Relaxed crystal structures

MgSc6Si2S14 (P3), relaxed in r2SCAN:
{"group": "P3", "cell": {"a": 9.278, "c": 5.81}, "sites": [["Sc", "3d", 0.1525, 0.3602, 0], ["Sc", "3d", 0.3673, 0.2153, 0.5065], ["Mg", "1a", 0, 0, 0.3412], ["Si", "1b", "1/3", "2/3", 0.421], ["Si", "1c", "2/3", "1/3", 0.9268], ["S", "1b", "1/3", "2/3", 0.7892], ["S", "1c", "2/3", "1/3", 0.2943], ["S", "3d", 0.1144, 0.2543, 0.5933], ["S", "3d", 0.0958, 0.5674, 0.2625], ["S", "3d", 0.2543, 0.1401, 0.1022], ["S", "3d", 0.5256, 0.096, 0.7693]]}

MgSc6Si2Se14 (P3), relaxed in r2SCAN:
{"group": "P3", "cell": {"a": 9.746, "c": 6.136}, "sites": [["Sc", "3d", 0.1554, 0.36, 0], ["Sc", "3d", 0.3659, 0.2109, 0.5041], ["Mg", "1a", 0, 0, 0.343], ["Si", "1b", "1/3", "2/3", 0.4193], ["Si", "1c", "2/3", "1/3", 0.9236], ["Se", "1b", "1/3", "2/3", 0.7939], ["Se", "1c", "2/3", "1/3", 0.2977], ["Se", "3d", 0.1172, 0.2564, 0.594], ["Se", "3d", 0.092, 0.5645, 0.2566], ["Se", "3d", 0.2551, 0.1386, 0.1013], ["Se", "3d", 0.525, 0.0919, 0.7626]]}

CaY6Si2S14 (P3), relaxed in r2SCAN:
{"group": "P3", "cell": {"a": 10.012, "c": 5.629}, "sites": [["Y", "3d", 0.1269, 0.3607, 0], ["Y", "3d", 0.3617, 0.2348, 0.5132], ["Ca", "1a", 0, 0, 0.2781], ["Si", "1b", "1/3", "2/3", 0.4112], ["Si", "1c", "2/3", "1/3", 0.9212], ["S", "1b", "1/3", "2/3", 0.7837], ["S", "1c", "2/3", "1/3", 0.2925], ["S", "3d", 0.0919, 0.2599, 0.5293], ["S", "3d", 0.1098, 0.5885, 0.2632], ["S", "3d", 0.2612, 0.1679, 0.0311], ["S", "3d", 0.5217, 0.1104, 0.7697]]}

Y6MgSi2Se14 (P3), relaxed in r2SCAN:
{"group": "P3", "cell": {"a": 10.277, "c": 6.047}, "sites": [["Y", "3d", 0.137, 0.3578, 0], ["Y", "3d", 0.3602, 0.223, 0.5043], ["Mg", "1a", 0, 0, 0.2976], ["Si", "1b", "1/3", "2/3", 0.4115], ["Si", "1c", "2/3", "1/3", 0.9188], ["Se", "1b", "1/3", "2/3", 0.7848], ["Se", "1c", "2/3", "1/3", 0.2915], ["Se", "3d", 0.0981, 0.2533, 0.5428], ["Se", "3d", 0.1005, 0.5779, 0.2598], ["Se", "3d", 0.252, 0.1523, 0.0575], ["Se", "3d", 0.5221, 0.1007, 0.7665]]}

Y2S3 (R-3c), relaxed in r2SCAN:
{"group": "R-3c", "cell": {"a": 6.895, "c": 18.512}, "sites": [["Y", "12c", 0, 0, 0.3505], ["S", "18e", 0.3012, 0, 0.25]]}

Sc2S3 (R-3c), relaxed in r2SCAN:
{"group": "R-3c", "cell": {"a": 6.454, "c": 17.619}, "sites": [["Sc", "12c", 0, 0, 0.3463], ["S", "18e", 0.3088, 0, 0.25]]}
